Relaxed structures from a DFT study of an O vacancy holding one H in amorphous In-Ga oxide (In:Ga = 3:1)

They can include metastable forms and reference structures, such as a clean host or a free molecule. Learned potentials proposed many of the starting structures, and made any amorphous part.

A periodic cell (Ga18HIn54O107, charge +1), relaxed in r2SCAN:
180
Lattice="13.2629 0 0 0 13.2629 0 0 0 13.2629" pbc="T T T"
O 8.654 6.018 0.093
O 4.343 10.015 0.103
O 1.501 1.359 0.169
O 9.042 1.107 0.341
O 5.2 7.468 0.417
Ga 7.274 1.504 0.516
O 10.646 8.683 0.559
O 4.038 12.676 0.783
O 0.649 4.123 0.93
O 7.689 9.09 0.961
O 12.324 11.722 0.983
In 7.362 4.783 1.103
O 1.007 9.281 1.103
In 2.588 10.805 1.122
O 9.47 11.353 1.109
In 12.068 5.113 1.243
In 10.331 2.299 1.408
In 4.021 6.08 1.469
In 9.075 7.611 1.524
O 2.014 6.697 1.6
In 5.594 9.209 1.644
O 6.338 11.389 1.632
O 2.916 2.92 1.724
O 5.497 4.695 1.866
In 11.176 10.2 1.96
H 10.514 6.104 2.127
O 6.496 1.395 2.196
O 8.63 3.529 2.249
In 1.722 1.256 2.328
O 1.52 12.249 2.282
O 11.474 3.581 2.441
In 8.111 10.704 2.627
In 5.244 12.942 2.578
In 0.591 7.904 2.721
In 4.651 3.057 2.824
In 1.442 4.655 2.776
O 7.939 6.315 2.778
O 13.037 0.872 3.037
O 3.561 10.309 3.014
Ga 13.004 12.285 2.975
O 4.648 7.626 3.071
O 9.605 9.163 3.075
O 10.024 1.4 3.333
O 13.061 5.997 3.262
O 3.502 0.614 3.391
O 11.272 11.787 3.398
O 3.38 4.871 3.539
O 12.432 9.249 3.479
In 9.611 5.043 3.563
O 6.655 9.346 3.579
In 7.899 2.185 3.866
In 6.554 7.191 4.041
O 0.928 3.103 4.054
Ga 3.527 8.714 4.114
In 2.682 11.992 4.097
O 8.44 12.095 4.119
Ga 10.04 12.96 4.096
In 12.101 2.358 4.214
O 1.712 8.541 4.348
O 5.774 2.578 4.461
O 5.615 12.072 4.454
O 0.561 11.617 4.682
In 10.76 8.837 4.806
O 11.059 4.146 4.902
O 8.363 3.993 4.995
O 5.791 5.454 5.047
O 10.094 6.76 4.964
Ga 5.947 10.336 5.001
Ga 3.953 5.332 5.211
Ga 0.308 9.783 5.211
In 12.218 5.839 5.452
O 10.948 0.191 5.642
O 8.306 1.151 5.623
O 4.472 9.387 5.566
O 3.495 7.003 5.802
O 12.723 7.825 5.805
In 7.104 12.742 5.944
O 2.709 1.478 6.037
O 7.019 7.668 6.012
In 1.426 3.155 6.111
Ga 6.97 4.554 6.11
O 11.927 10.304 6.071
O 3 11.873 6.071
In 4.744 1.999 6.163
O 12.647 2.435 6.3
O 3.58 3.977 6.416
O 0.88 5.279 6.483
In 1.497 7.408 6.486
O 9.551 9.21 6.509
O 6.959 10.664 6.483
In 9.915 3.981 6.663
In 12.343 12.279 6.708
In 8.922 7.143 6.764
O 1.402 9.494 6.78
O 5.496 0.309 7.007
Ga 9.685 0.648 7.024
In 5.163 7.809 6.98
Ga 2.427 0.042 7.058
O 6.248 3.279 7.249
O 11.166 5.504 7.322
O 8.229 5.186 7.364
O 8.664 12.419 7.433
In 3.085 10.41 7.538
Ga 8.534 10.503 7.538
O 0.662 0.101 7.688
O 9.44 2.366 7.847
In 11.438 9.385 7.959
O 5.343 6.076 8.105
O 11.189 0.246 8.232
In 12.595 1.898 8.293
O 1.194 3.11 8.307
O 4.675 9.354 8.311
In 4.541 4.114 8.36
Ga 1.226 5.088 8.482
O 1.913 6.874 8.47
O 10.007 7.554 8.538
O 12.545 11.146 8.637
O 3.082 12.415 8.581
O 4.046 2.04 8.79
O 7.526 9.096 8.794
In 7.679 2.999 8.89
Ga 11.555 6.374 8.928
O 9.855 10.446 8.945
In 4.984 0.096 9.029
O 12.554 7.976 8.982
O 6.416 11.812 9.316
O 12.909 5.111 9.395
Ga 6.044 10.023 9.405
In 0.986 12.156 9.513
O 1.977 10.19 9.555
O 2.9 4.612 9.664
O 6.704 1.343 9.848
Ga 8.814 8.203 9.781
In 1.16 8.207 9.927
In 10.95 12.03 9.878
In 2.405 2.519 10.024
O 6.037 4.026 10.004
In 6.195 6.12 9.967
O 12.138 2.208 10.291
O 8.075 6.559 10.377
O 8.937 3.496 10.546
O 1.708 0.636 10.612
In 7.644 12.912 10.703
O 11.068 6.232 10.793
O 9.652 0.181 10.946
O 5.278 9.51 11
O 4.564 6.623 11.069
O 12.785 12.538 11.054
Ga 3.026 5.604 11.248
In 3.311 10.512 11.151
O 4.354 12.362 11.166
In 10.341 2.201 11.338
O 1.323 6.376 11.288
O 9.514 8.611 11.375
In 5.723 2.479 11.46
In 12.843 4.888 11.473
O 1.068 3.334 11.608
In 9.354 5.279 11.561
O 13.201 8.975 11.662
O 3.703 2.256 11.847
O 2.743 8.53 11.756
In 0.045 1.296 11.852
O 10.801 11.05 11.908
O 7.478 11.249 11.919
In 11.397 7.973 11.983
Ga 4.575 8.191 12.12
In 3.019 0.264 12.385
O 6.424 0.544 12.445
In 13.058 10.931 12.458
O 1.883 11.485 12.452
O 11.022 4.072 12.563
In 8.95 10.058 12.719
O 3.237 4.894 12.937
In 5.669 11.757 12.871
O 11.519 1.3 13.005
O 6.959 3.178 13.011
In 1.249 7.643 13.03
O 12.599 6.548 13.118
Ga 2.14 3.345 13.236
In 10.481 12.736 13.153

A periodic cell (Ga18HIn54O107, charge +1), relaxed in HSE06:
180
Lattice="13.2629 0 0 0 13.2629 0 0 0 13.2629" pbc="T T T"
Ga 2.118 3.335 0.006
O 8.674 5.997 0.088
O 4.325 10.044 0.095
O 1.5 1.334 0.154
O 9.05 1.047 0.444
O 5.179 7.504 0.396
Ga 7.29 1.478 0.529
O 10.655 8.67 0.563
O 3.996 12.704 0.795
O 7.684 9.096 0.925
O 12.266 11.695 0.851
O 0.679 4.148 0.965
In 7.399 4.761 1.095
O 1.01 9.243 1.103
In 2.556 10.781 1.114
O 9.469 11.331 1.073
In 12.125 5.174 1.346
In 10.342 2.287 1.416
In 4.036 6.104 1.438
In 9.063 7.635 1.496
O 2.038 6.702 1.606
In 5.599 9.229 1.611
O 6.329 11.399 1.611
O 2.922 2.844 1.756
O 5.518 4.72 1.815
In 11.206 10.226 1.932
In 1.816 1.094 2.248
O 6.493 1.39 2.201
H 10.503 6.087 2.157
O 8.645 3.532 2.276
O 1.462 12.14 2.346
O 11.522 3.557 2.389
In 8.12 10.713 2.584
In 5.248 12.934 2.579
In 0.606 7.936 2.74
In 4.67 3.118 2.794
In 1.477 4.673 2.792
O 7.953 6.343 2.775
O 4.668 7.619 3.048
O 9.62 9.193 3.042
O 3.589 10.3 2.978
O 13.215 0.894 3.198
O 13.074 6.036 3.213
Ga 13.049 12.319 3.214
O 11.302 11.841 3.345
O 3.485 0.484 3.414
O 10.138 1.432 3.369
O 3.416 4.869 3.526
O 6.673 9.345 3.537
O 12.424 9.267 3.486
In 9.59 5.092 3.591
In 7.885 2.218 3.865
In 6.552 7.205 4.024
Ga 3.555 8.713 4.081
In 2.709 11.897 4.123
O 8.469 12.082 4.07
Ga 10.041 12.983 4.093
In 12.134 2.429 4.195
O 0.835 3.333 4.184
O 1.749 8.599 4.316
O 5.74 2.584 4.434
O 5.65 12.05 4.434
In 10.733 8.886 4.784
O 0.57 11.589 4.82
O 11.053 4.208 4.886
O 8.359 4.006 4.997
O 5.805 5.466 5.042
O 10.124 6.817 4.987
Ga 5.985 10.317 4.979
Ga 3.974 5.321 5.209
Ga 0.322 9.701 5.266
O 8.326 1.114 5.537
In 12.244 5.844 5.478
O 4.519 9.351 5.519
O 10.927 0.08 5.678
O 3.496 6.979 5.814
O 12.858 7.785 5.753
In 7.097 12.749 5.914
O 7.008 7.678 5.991
O 2.694 1.502 6.055
In 4.726 2.03 6.146
Ga 6.984 4.591 6.126
O 11.936 10.231 6.101
O 3.033 11.86 6.089
In 1.397 3.168 6.168
O 12.599 2.442 6.314
O 3.597 3.981 6.421
O 9.534 9.242 6.496
O 6.973 10.68 6.462
O 0.883 5.279 6.574
In 1.542 7.374 6.555
In 9.925 4.012 6.663
In 8.917 7.197 6.747
In 12.341 12.227 6.729
O 1.458 9.453 6.803
Ga 2.416 0.039 7.035
O 5.512 0.36 6.974
Ga 9.683 0.637 7.016
In 5.164 7.804 6.968
O 6.261 3.308 7.251
O 8.261 5.247 7.323
O 11.194 5.503 7.335
O 8.611 12.459 7.437
Ga 8.527 10.535 7.532
In 3.078 10.425 7.583
O 0.656 0.082 7.675
O 9.394 2.375 7.78
In 11.402 9.397 8.002
O 5.339 6.081 8.116
O 11.174 0.25 8.235
In 12.594 1.868 8.281
O 1.173 3.098 8.342
O 4.689 9.366 8.268
In 4.538 4.112 8.365
Ga 1.21 5.084 8.538
O 1.914 6.871 8.541
O 9.992 7.576 8.533
O 12.538 11.152 8.636
O 3.079 12.437 8.573
O 4.036 2.049 8.781
O 7.53 9.123 8.818
In 7.661 2.956 8.886
Ga 11.553 6.386 8.938
O 9.853 10.507 8.909
In 4.986 0.117 8.98
O 12.556 7.982 8.953
O 6.376 11.825 9.32
O 12.897 5.128 9.448
Ga 6.029 10.031 9.401
In 0.98 12.167 9.502
O 1.963 10.206 9.581
O 2.894 4.593 9.677
Ga 8.784 8.173 9.791
O 6.677 1.335 9.855
In 10.925 12.073 9.867
In 2.406 2.507 10.034
O 6.024 4.008 10.008
In 6.173 6.091 9.979
In 1.14 8.21 9.951
O 12.148 2.166 10.265
O 8.042 6.548 10.392
O 8.922 3.49 10.502
O 1.696 0.634 10.614
In 7.62 12.908 10.706
O 11.03 6.261 10.786
O 9.606 0.227 10.917
O 5.226 9.487 10.963
O 12.779 12.537 11.023
O 4.551 6.588 11.087
In 3.289 10.508 11.183
O 4.334 12.339 11.185
In 10.353 2.214 11.288
Ga 3.01 5.573 11.269
O 1.321 6.358 11.325
O 9.501 8.624 11.367
In 5.732 2.47 11.476
In 12.82 4.874 11.507
In 9.35 5.257 11.539
O 1.058 3.32 11.636
O 13.166 8.95 11.661
In 0.032 1.287 11.843
O 3.72 2.228 11.824
O 2.717 8.524 11.764
O 10.73 11.09 11.832
O 7.426 11.246 11.904
In 11.366 7.953 12.002
Ga 4.549 8.178 12.088
In 3.017 0.257 12.357
In 13.03 10.921 12.386
O 6.429 0.543 12.454
O 10.995 4.037 12.454
O 1.854 11.47 12.463
In 8.928 10.085 12.679
In 5.638 11.779 12.874
O 11.501 1.302 12.977
O 6.985 3.152 13.019
O 3.243 4.856 12.952
In 1.232 7.618 13.043
O 12.578 6.507 13.113
In 10.502 12.725 13.151

A periodic cell (Ga18HIn54O107, charge -1), relaxed in r2SCAN:
180
Lattice="13.2629 0 0 0 13.2629 0 0 0 13.2629" pbc="T T T"
O 1.546 1.311 0.115
O 12.573 6.577 0.096
O 4.35 10.013 0.084
In 10.613 12.786 0.068
O 9.204 1.22 0.22
Ga 7.413 1.389 0.497
O 5.079 7.487 0.509
O 0.646 4.267 0.57
O 10.533 8.834 0.589
O 4.083 12.675 0.761
O 7.629 9.126 0.911
In 8.796 7.431 0.993
O 12.37 11.668 1.041
In 7.205 4.615 1.128
In 2.611 10.784 1.106
In 10.49 2.562 1.237
O 1.061 9.272 1.156
O 9.439 11.455 1.159
In 3.989 6.021 1.544
O 1.998 6.652 1.636
O 6.339 11.366 1.629
O 2.741 2.97 1.749
In 11.648 5.566 1.732
In 5.547 9.226 1.693
O 5.382 4.568 1.98
In 11.129 10.193 2.048
In 1.718 1.177 2.241
O 6.766 1.227 2.212
O 8.7 3.572 2.176
O 11.934 3.517 2.29
O 1.581 12.214 2.29
In 5.319 12.984 2.545
In 1.248 4.582 2.578
O 7.86 6.381 2.631
In 8.104 10.703 2.66
In 0.637 7.923 2.774
In 4.393 3.053 3.01
O 3.611 10.259 2.998
Ga 13.053 12.239 3.031
O 13.141 0.819 3.13
O 10.132 1.476 3.231
O 4.632 7.579 3.154
O 9.575 9.292 3.197
O 3.55 0.684 3.309
O 13.094 6.055 3.367
O 11.296 11.821 3.423
In 9.558 5.265 3.547
O 12.431 9.225 3.527
O 3.232 4.869 3.585
O 6.62 9.36 3.599
In 7.987 2.217 3.775
In 6.579 7.21 4.037
Ga 10.062 13.045 4.029
O 0.906 3.196 4.084
In 2.774 11.99 4.065
O 8.436 12.204 4.069
In 12.121 2.405 4.152
Ga 3.537 8.697 4.169
O 5.745 2.519 4.441
O 1.732 8.555 4.396
O 5.572 12.073 4.427
O 0.619 11.557 4.675
O 8.34 4.063 4.895
O 11.052 4.204 4.851
In 10.717 8.88 4.859
Ga 5.927 10.354 5.025
O 5.761 5.484 5.06
O 10.077 6.819 5.105
Ga 3.909 5.369 5.206
Ga 0.315 9.748 5.25
In 12.224 5.844 5.545
O 10.943 0.204 5.615
O 8.342 1.223 5.574
O 4.462 9.406 5.616
O 3.486 7.017 5.889
O 12.757 7.826 5.879
In 7.148 12.786 5.858
O 2.712 1.505 6.011
O 7.005 7.689 6.02
O 3.034 11.894 6.038
In 1.417 3.201 6.116
Ga 6.981 4.563 6.066
O 11.933 10.291 6.1
In 4.755 2.033 6.22
O 12.63 2.466 6.284
O 3.596 4.014 6.438
O 6.988 10.715 6.45
In 9.932 4.006 6.617
O 0.876 5.293 6.603
In 1.49 7.404 6.616
O 9.537 9.253 6.586
In 12.312 12.275 6.701
O 1.423 9.503 6.82
In 8.881 7.198 6.857
Ga 2.419 0.053 7.014
O 5.551 0.316 6.965
Ga 9.697 0.682 6.993
In 5.178 7.784 7.041
O 6.269 3.321 7.247
O 8.255 5.196 7.302
O 11.249 5.408 7.44
O 8.66 12.467 7.408
In 3.128 10.417 7.508
Ga 8.53 10.559 7.572
O 0.664 0.076 7.65
O 9.451 2.392 7.81
In 11.438 9.357 8.013
O 11.2 0.239 8.189
O 5.407 6.124 8.247
In 12.568 1.922 8.269
O 1.187 3.094 8.31
O 4.696 9.366 8.327
In 4.571 4.187 8.377
O 3.11 12.412 8.528
Ga 1.203 5.062 8.607
O 1.933 6.854 8.586
O 10.078 7.567 8.574
O 12.534 11.132 8.634
O 4.079 2.048 8.682
O 7.554 9.109 8.796
In 7.688 3.004 8.881
In 5.015 0.083 8.971
O 12.592 7.931 9.006
O 9.854 10.484 8.986
Ga 11.603 6.301 9.062
O 6.428 11.783 9.273
Ga 6.065 9.998 9.443
In 0.997 12.117 9.465
O 12.964 5.089 9.638
O 1.977 10.173 9.555
O 2.919 4.589 9.695
O 6.694 1.315 9.816
Ga 8.851 8.224 9.8
In 10.966 12.07 9.888
In 2.454 2.465 9.962
O 6.023 4.005 10.037
In 1.148 8.182 10.023
In 6.236 6.091 10.167
O 8.161 6.52 10.211
O 12.088 2.113 10.261
O 1.756 0.574 10.549
O 8.888 3.483 10.528
In 7.663 12.866 10.655
O 9.622 0.208 10.804
O 11.064 6.163 10.903
O 5.265 9.461 11.007
O 12.836 12.484 11.027
O 4.54 6.634 11.125
In 3.313 10.496 11.131
O 4.387 12.316 11.139
In 10.291 2.161 11.337
Ga 3.039 5.56 11.296
O 1.344 6.335 11.425
O 9.485 8.629 11.422
In 5.764 2.41 11.456
O 1.12 3.23 11.506
In 9.277 5.254 11.628
O 13.133 8.919 11.736
In 0.084 1.26 11.762
O 3.75 2.169 11.774
In 12.903 4.841 11.839
O 2.699 8.546 11.782
O 7.466 11.164 11.828
O 10.805 11.172 11.959
In 11.324 7.871 12.147
Ga 4.53 8.195 12.178
In 3.047 0.213 12.34
O 6.527 0.443 12.432
In 13.039 10.902 12.463
O 1.885 11.46 12.456
O 10.783 3.904 12.62
In 9.011 10.163 12.738
O 3.348 4.786 12.932
In 5.708 11.709 12.852
O 11.663 1.272 12.993
O 7.781 5.934 12.958
O 6.902 3.024 13.057
In 1.225 7.623 13.103
Ga 2.14 3.31 13.163
H 10.064 6.486 13.258

A periodic cell (Ga18HIn54O107, charge -1), relaxed in HSE06:
180
Lattice="13.2629 0 0 0 13.2629 0 0 0 13.2629" pbc="T T T"
H 10.069 6.501 0.026
O 1.568 1.258 0.137
O 12.541 6.544 0.084
O 4.312 10.051 0.054
In 10.694 12.772 0.074
O 9.262 1.24 0.171
Ga 7.479 1.412 0.431
O 5.046 7.528 0.524
O 0.639 4.266 0.603
O 10.534 8.875 0.576
O 4.067 12.702 0.777
O 7.628 9.144 0.878
O 12.366 11.613 0.865
In 8.785 7.456 0.968
In 7.226 4.599 1.114
O 9.454 11.482 1.111
In 10.514 2.577 1.214
O 1.048 9.217 1.182
In 2.538 10.751 1.156
In 3.999 6.036 1.551
O 6.377 11.396 1.559
O 2.012 6.646 1.677
In 5.53 9.278 1.661
O 2.684 2.924 1.823
In 11.639 5.595 1.756
O 5.39 4.567 1.927
In 11.224 10.246 2.021
O 8.724 3.579 2.146
In 1.833 1.017 2.214
O 6.872 1.271 2.164
O 11.919 3.538 2.284
In 5.453 13.059 2.414
In 1.257 4.62 2.59
O 7.879 6.407 2.628
In 8.134 10.709 2.578
O 1.629 12.089 2.615
In 0.627 7.965 2.851
O 3.762 10.192 2.879
In 4.397 3.086 2.985
O 4.638 7.529 3.175
O 9.633 9.396 3.159
O 3.695 0.7 3.254
O 0.082 0.897 3.322
O 10.188 1.507 3.252
O 13.079 6.103 3.311
O 11.374 11.965 3.288
O 6.658 9.352 3.536
Ga 13.158 12.338 3.483
O 3.262 4.866 3.575
In 9.58 5.322 3.564
O 12.416 9.28 3.579
In 8.047 2.258 3.749
In 6.57 7.2 4.007
In 3.28 11.976 4.042
O 8.416 12.217 3.997
Ga 10.056 13.057 4.003
Ga 3.561 8.688 4.139
In 12.153 2.49 4.154
O 0.782 3.502 4.24
O 1.774 8.812 4.306
O 5.5 12.017 4.317
O 5.74 2.546 4.409
O 8.354 4.088 4.868
O 11.055 4.253 4.891
In 10.651 8.944 4.855
Ga 5.991 10.303 4.977
O 5.767 5.49 5.068
O 10.113 6.886 5.125
O 0.361 11.602 5.108
Ga 3.921 5.366 5.198
Ga 0.315 9.67 5.372
O 8.342 1.211 5.508
O 10.874 0.051 5.638
In 12.292 5.817 5.565
O 4.492 9.411 5.561
O 13.02 7.712 5.764
In 7.147 12.808 5.811
O 3.461 7.014 5.872
O 2.69 1.511 5.991
Ga 6.995 4.557 6.047
O 6.961 7.724 5.979
O 2.912 11.842 5.975
In 4.734 2.067 6.173
In 1.393 3.197 6.187
O 11.875 10.073 6.217
O 12.609 2.431 6.303
O 3.606 4.013 6.433
O 6.961 10.78 6.407
O 9.398 9.291 6.539
In 9.938 4.058 6.645
In 12.282 12.172 6.723
O 0.889 5.251 6.754
In 1.549 7.335 6.76
In 8.849 7.257 6.823
Ga 2.339 0.028 6.936
O 5.512 0.323 6.855
O 1.472 9.424 6.899
Ga 9.684 0.667 6.98
In 5.161 7.78 7.012
O 6.281 3.326 7.237
O 8.261 5.26 7.243
O 8.578 12.513 7.42
O 11.274 5.429 7.457
In 3.126 10.432 7.508
Ga 8.491 10.595 7.564
O 0.643 0.068 7.686
O 9.407 2.404 7.745
In 11.374 9.351 8.132
O 11.178 0.225 8.166
O 5.344 6.126 8.237
In 12.577 1.853 8.269
O 4.692 9.368 8.274
O 1.17 3.047 8.372
In 4.562 4.164 8.371
O 3.108 12.415 8.448
O 10.035 7.604 8.561
O 12.514 11.125 8.648
O 4.071 2.042 8.654
Ga 1.18 5.014 8.705
O 1.937 6.815 8.718
O 7.528 9.143 8.812
In 5.007 0.093 8.867
In 7.679 2.954 8.875
O 12.592 7.908 9.003
O 9.823 10.552 8.95
Ga 11.595 6.296 9.086
O 6.359 11.789 9.261
Ga 6.019 9.999 9.443
In 0.997 12.113 9.449
O 1.958 10.191 9.617
O 2.922 4.54 9.729
O 12.933 5.075 9.723
O 6.657 1.297 9.787
Ga 8.794 8.203 9.808
In 10.933 12.125 9.864
In 2.469 2.425 9.981
O 6.021 3.989 10.012
In 6.183 6.073 10.134
In 1.13 8.176 10.073
O 8.092 6.523 10.223
O 12.09 2.05 10.252
O 8.898 3.475 10.489
O 1.77 0.54 10.563
In 7.635 12.853 10.62
O 9.555 0.277 10.682
O 10.98 6.202 10.882
O 5.203 9.412 10.973
O 12.835 12.481 10.989
O 4.533 6.572 11.18
In 3.272 10.473 11.209
O 4.358 12.27 11.155
In 10.299 2.152 11.317
Ga 3.024 5.505 11.34
In 5.768 2.394 11.436
O 9.47 8.65 11.402
O 1.343 6.288 11.491
O 1.123 3.181 11.551
In 9.254 5.234 11.594
O 3.778 2.12 11.743
O 13.101 8.88 11.731
In 0.096 1.23 11.757
O 2.662 8.509 11.812
O 7.434 11.154 11.785
In 12.902 4.806 11.893
O 10.731 11.241 11.864
In 11.284 7.854 12.166
Ga 4.499 8.168 12.169
In 3.058 0.192 12.328
O 6.543 0.443 12.422
In 13.014 10.873 12.352
O 1.855 11.445 12.524
O 10.802 3.9 12.572
In 9.015 10.201 12.699
In 5.687 11.707 12.808
O 11.696 1.274 12.989
O 6.926 3.034 13.006
O 3.334 4.728 12.973
O 7.823 5.916 12.97
Ga 2.103 3.285 13.224
In 1.2 7.573 13.151

A periodic cell (Ga18HIn54O107, charge +1), relaxed in r2SCAN:
180
Lattice="13.2629 0 0 0 13.2629 0 0 0 13.2629" pbc="T T T"
Ga 1.997 3.415 0.017
O 8.772 5.83 0.072
O 4.369 9.989 0.131
O 9.114 1.199 0.21
O 1.523 1.392 0.154
O 5.235 7.421 0.418
Ga 7.339 1.502 0.494
H 9.536 5.358 0.462
O 10.677 8.712 0.602
O 4.068 12.683 0.781
O 0.525 4.252 0.92
O 7.764 9.034 1.017
O 12.36 11.739 1.009
O 1.017 9.312 1.1
In 2.623 10.817 1.138
O 9.481 11.382 1.139
In 7.265 4.723 1.179
In 10.41 2.347 1.353
In 11.992 5.363 1.496
In 3.988 6.085 1.479
O 1.995 6.722 1.612
In 5.653 9.172 1.631
O 6.359 11.359 1.628
In 9.203 7.649 1.721
O 2.775 3.008 1.775
O 5.392 4.629 1.879
In 11.208 10.24 1.995
O 6.643 1.313 2.19
O 8.652 3.536 2.202
In 1.713 1.242 2.293
O 1.558 12.278 2.302
O 11.523 3.588 2.46
In 5.3 12.959 2.557
O 7.866 6.302 2.71
In 0.633 7.967 2.743
In 8.122 10.719 2.653
In 1.397 4.652 2.785
In 4.498 3.061 2.924
O 3.552 10.346 3.041
Ga 13.034 12.307 3.009
O 13.057 0.891 3.053
O 4.63 7.647 3.067
O 9.646 9.226 3.153
O 3.555 0.707 3.335
O 10.024 1.402 3.273
O 13.075 6.069 3.327
O 11.299 11.813 3.422
In 9.648 5.054 3.526
O 12.47 9.289 3.513
O 3.329 4.9 3.579
O 6.667 9.342 3.588
In 7.92 2.171 3.825
In 6.531 7.186 4.045
O 0.885 3.159 4.11
Ga 3.531 8.753 4.119
In 2.741 12.06 4.11
O 8.452 12.11 4.133
Ga 10.048 12.987 4.081
In 12.097 2.362 4.237
O 5.758 2.544 4.439
O 1.722 8.572 4.389
O 5.601 12.077 4.442
O 0.599 11.663 4.7
O 8.357 4 4.941
O 11.059 4.156 4.917
In 10.817 8.833 4.859
O 5.761 5.447 5.034
O 10.078 6.777 4.971
Ga 5.95 10.343 4.999
Ga 3.922 5.353 5.244
Ga 0.344 9.841 5.229
In 12.213 5.833 5.509
O 10.962 0.226 5.624
O 8.312 1.162 5.606
O 4.479 9.397 5.576
O 3.48 7.02 5.839
O 12.694 7.826 5.858
In 7.121 12.745 5.929
O 2.688 1.462 6.004
O 7.009 7.666 6.01
In 1.412 3.16 6.145
Ga 6.964 4.542 6.065
O 11.952 10.328 6.085
O 3.02 11.892 6.083
In 4.731 1.976 6.162
O 12.635 2.434 6.329
O 3.558 3.968 6.413
O 0.866 5.291 6.533
In 1.479 7.421 6.524
O 9.575 9.215 6.543
O 6.971 10.666 6.472
In 9.893 3.98 6.65
In 12.337 12.301 6.721
In 8.91 7.149 6.773
O 1.399 9.513 6.808
O 5.518 0.299 7.004
Ga 9.693 0.646 7.008
In 5.161 7.816 6.989
Ga 2.42 0.053 7.075
O 6.227 3.273 7.205
O 8.209 5.18 7.332
O 11.153 5.483 7.356
O 8.678 12.414 7.422
In 3.092 10.42 7.549
Ga 8.533 10.505 7.548
O 0.661 0.098 7.711
O 9.437 2.353 7.818
In 11.435 9.383 7.969
O 5.315 6.068 8.094
O 11.183 0.225 8.227
In 12.571 1.901 8.315
O 1.178 3.106 8.334
In 4.518 4.101 8.345
O 4.668 9.35 8.324
Ga 1.202 5.086 8.532
O 1.897 6.875 8.503
O 9.979 7.524 8.565
O 3.081 12.409 8.59
O 4.016 2.017 8.709
O 12.538 11.134 8.652
In 7.631 2.92 8.811
O 7.512 9.073 8.791
Ga 11.56 6.366 8.948
In 4.985 0.077 9.021
O 12.538 7.975 9.002
O 9.835 10.42 8.982
O 6.42 11.784 9.311
Ga 6.04 10.001 9.422
O 12.895 5.104 9.463
In 0.984 12.14 9.523
O 1.977 10.183 9.576
O 2.89 4.602 9.675
O 6.684 1.294 9.827
Ga 8.811 8.226 9.798
In 6.159 6.096 9.95
In 10.958 12.005 9.895
In 2.419 2.506 10.024
O 6.023 3.999 9.966
In 1.148 8.204 9.952
O 12.095 2.158 10.302
O 8.019 6.582 10.425
O 8.855 3.381 10.464
O 1.711 0.627 10.613
In 7.647 12.868 10.699
O 11.039 6.234 10.801
O 9.651 0.127 10.934
O 5.274 9.479 11.011
O 4.55 6.591 11.091
O 12.797 12.509 11.07
In 3.316 10.497 11.167
O 4.371 12.337 11.172
In 9.323 5.186 11.331
Ga 2.998 5.589 11.264
O 1.307 6.376 11.311
In 10.289 2.142 11.361
In 5.763 2.46 11.443
O 9.488 8.594 11.413
O 1.032 3.337 11.615
In 12.782 4.88 11.57
O 13.195 8.972 11.676
In 0.05 1.283 11.832
O 3.755 2.211 11.761
O 2.744 8.525 11.788
O 10.817 11.03 11.946
O 7.481 11.202 11.924
In 11.377 7.979 11.998
Ga 4.572 8.164 12.135
In 3.044 0.275 12.373
O 6.475 0.527 12.441
O 10.854 3.996 12.467
In 13.085 10.92 12.49
O 1.908 11.494 12.475
In 8.967 10.052 12.767
In 5.683 11.742 12.872
O 11.585 1.27 13.032
O 6.949 3.184 13.016
O 3.187 4.88 12.956
In 1.223 7.643 13.04
O 12.552 6.546 13.114
In 10.524 12.733 13.175
